Relaxed surfaces of MoSi2 (P6222)

Miller indices refer to the conventional cell with roughly a = 4.6 Å, c = 6.6 Å. A slab's termination, or an adsorbate's site, needn't be the most stable one. Unless it was free, the lattice is the bulk crystal's, which may come from another functional.

A (20-23) slab (21 Mo and 42 Si atoms), relaxed in r2SCAN+rVV10:
63
Lattice="4.5767 0 0 2.2883 17.7193 0 0 0 25.3712" pbc="T T F"
Si 4.587 4.207 7.343
Si 3.418 6.583 7.299
Si 3.395 1.223 7.441
Mo 2.289 3.371 8.339
Mo 1.123 0.513 8.361
Mo 1.126 6.327 8.352
Si 5.625 8.784 8.789
Si 5.775 14.683 8.785
Si 2.327 11.718 8.854
Si 5.731 17.117 9.105
Si 4.568 2.498 9.181
Si 3.461 5.337 9.335
Mo 3.428 7.865 9.809
Mo 4.604 10.825 9.784
Mo 3.432 13.804 9.844
Si 3.469 16.279 10.011
Si 1.105 4.492 10.221
Si 2.321 1.483 10.268
Si 2.285 9.955 10.626
Si 5.729 12.899 10.658
Si 1.1 6.979 10.755
Mo 4.588 0.607 11.217
Mo 3.449 3.555 11.231
Mo 5.75 15.406 11.286
Si 3.452 6.086 11.719
Si 4.586 9.018 11.715
Si 3.391 12.027 11.672
Si 4.549 17.421 12.099
Si 1.182 2.648 12.221
Si 3.406 14.519 12.208
Mo 1.154 5.162 12.676
Mo 2.284 8.117 12.686
Mo 5.731 11.072 12.695
Si 5.758 13.585 13.15
Si 3.406 1.715 13.164
Si 2.261 16.532 13.272
Si 3.391 4.207 13.699
Si 4.585 7.216 13.656
Si 3.452 10.147 13.653
Mo 1.174 0.828 14.085
Mo 3.449 12.678 14.14
Mo 4.589 15.627 14.153
Si 5.677 9.254 14.617
Si 1.153 3.335 14.714
Si 2.285 6.279 14.745
Si 2.321 14.751 15.103
Si 5.681 11.741 15.15
Si 5.758 17.674 15.36
Mo 3.432 2.43 15.527
Mo 4.604 5.408 15.587
Mo 3.428 8.369 15.563
Si 3.46 10.896 16.036
Si 4.568 13.736 16.19
Si 3.443 16.837 16.266
Si 2.327 4.516 16.518
Si 1.198 1.551 16.587
Si 1.047 7.449 16.583
Mo 5.703 9.906 17.02
Mo 2.289 12.862 17.032
Mo 5.7 15.721 17.011
Si 3.395 15.011 17.93
Si 4.587 12.027 18.028
Si 3.419 9.649 18.071

A (20-25) slab (30 Mo and 60 Si atoms), relaxed in r2SCAN+rVV10 with the first 36 atoms held:
90
Lattice="4.5767 0 0 2.2883 23.7766 0 0 0 26.6187" pbc="T T F"
Si 3.413 2.077 11.299
Mo 2.288 6.049 11.293
Si 3.413 10.021 11.287
Mo 5.721 13.424 11.658
Si 4.577 17.368 11.67
Si 5.74 21.34 11.664
Si 1.163 0.994 12.017
Si 4.577 4.966 12.011
Mo 1.144 8.911 12.023
Si 3.413 12.314 12.394
Mo 2.288 16.286 12.388
Si 3.413 20.257 12.382
Si 2.288 3.828 12.765
Si 3.452 7.8 12.759
Mo 5.721 23.66 12.753
Si 1.163 11.231 13.112
Si 4.577 15.203 13.106
Mo 5.721 19.147 13.118
Mo 4.577 2.745 13.483
Si 1.125 6.717 13.477
Si 3.413 22.55 13.489
Mo 3.433 10.12 13.848
Si 2.288 14.065 13.86
Si 3.452 18.037 13.854
Si 2.288 1.663 14.201
Mo 3.433 5.607 14.213
Si 5.74 21.467 14.207
Si 1.125 9.01 14.584
Mo 4.577 12.982 14.578
Si 5.702 16.954 14.572
Si 1.163 4.497 14.949
Mo 3.433 20.357 14.943
Si 4.577 0.525 14.955
Si 3.452 7.927 15.302
Si 2.288 11.899 15.296
Mo 3.433 15.844 15.308
Si 2.324 0.121 7.427
Si 1.11 7.536 7.783
Si 1.212 3.111 8.031
Mo 2.335 22.968 8.176
Mo 3.412 6.639 8.494
Si 2.281 10.517 8.471
Si 4.568 21.799 8.769
Mo 3.426 2.007 8.853
Si 5.654 17.75 8.871
Si 1.152 5.381 8.983
Si 5.762 13.352 9.081
Mo 4.589 9.389 9.187
Si 1.172 0.941 9.444
Si 2.294 20.796 9.438
Si 3.476 4.359 9.638
Mo 3.384 16.891 9.573
Si 2.282 8.375 9.766
Mo 3.426 12.253 9.933
Si 5.715 15.606 10.06
Mo 4.529 19.67 10.215
Si 5.654 23.604 10.195
Si 1.158 11.173 10.517
Mo 1.166 3.207 10.625
Si 4.607 7.114 10.59
Si 3.465 14.606 10.732
Si 2.246 18.632 10.829
Mo 3.435 22.482 11
Si 3.4 3.427 15.648
Mo 4.592 23.208 15.624
Si 5.665 19.195 15.698
Mo 1.131 6.783 16
Si 4.557 10.674 16.104
Si 5.758 14.663 16.234
Mo 1.155 2.26 16.348
Si 2.325 22.133 16.359
Si 3.428 18.091 16.462
Mo 2.293 9.647 16.683
Si 3.444 5.716 16.795
Si 3.432 13.655 16.912
Mo 5.701 17.012 17.039
Si 4.561 20.888 17.199
Si 3.48 1.116 17.272
Si 4.525 8.527 17.408
Mo 5.691 12.392 17.392
Si 1.14 4.609 17.472
Mo 2.293 19.883 17.781
Si 1.168 0.108 17.866
Si 3.459 15.911 17.884
Mo 3.438 3.427 18.079
Si 3.389 11.493 18.096
Mo 5.689 22.653 18.425
Si 4.563 18.754 18.504
Si 1.151 2.754 18.94
Si 3.394 21.79 19.16

A (10-13) slab (18 Mo and 36 Si atoms), relaxed in r2SCAN+rVV10 with the first 21 atoms held:
54
Lattice="4.5767 0 0 2.2883 13.5843 0 0 0 26.3934" pbc="T T F"
Si 4.577 6.431 11.123
Si 3.413 1.334 11.437
Si 5.74 10.39 11.437
Mo 2.288 5.294 11.751
Si 1.163 0.197 12.065
Si 3.413 9.253 12.065
Si 4.577 4.157 12.379
Mo 5.721 8.087 12.71
Mo 5.721 12.615 12.71
Si 2.288 2.962 13.04
Si 3.452 6.921 13.354
Si 3.413 11.449 13.354
Mo 4.577 1.824 13.668
Si 1.125 5.784 13.982
Si 5.74 10.312 13.982
Si 2.288 0.687 14.296
Mo 3.433 4.618 14.626
Mo 3.433 9.146 14.626
Si 2.288 13.077 14.956
Si 1.163 3.452 15.27
Si 5.702 7.98 15.27
Si 4.611 13.279 7.422
Mo 2.334 12.293 8.092
Si 1.209 2.628 8.257
Si 5.651 7.028 8.358
Si 4.567 11.077 8.588
Mo 3.422 1.463 8.992
Mo 3.382 6.113 8.998
Si 2.296 10.027 9.175
Si 1.137 4.805 9.403
Si 1.169 0.353 9.495
Mo 4.531 8.838 9.86
Si 3.462 3.743 9.972
Si 5.653 12.765 10.155
Si 2.246 7.754 10.385
Mo 1.159 2.514 10.855
Mo 3.436 11.58 10.869
Mo 4.593 11.934 15.537
Si 3.401 2.325 15.879
Si 3.439 6.785 15.962
Si 2.33 10.81 16.187
Mo 1.157 1.109 16.484
Mo 1.128 5.646 16.506
Si 4.562 9.516 16.916
Si 3.443 4.498 17.213
Si 5.772 13.482 17.307
Mo 2.3 8.458 17.417
Si 1.143 3.353 17.8
Si 3.459 12.435 17.832
Si 4.552 7.294 18.07
Mo 3.439 2.132 18.305
Mo 5.693 11.166 18.288
Si 3.396 10.24 18.954
Si 1.153 1.383 19.112
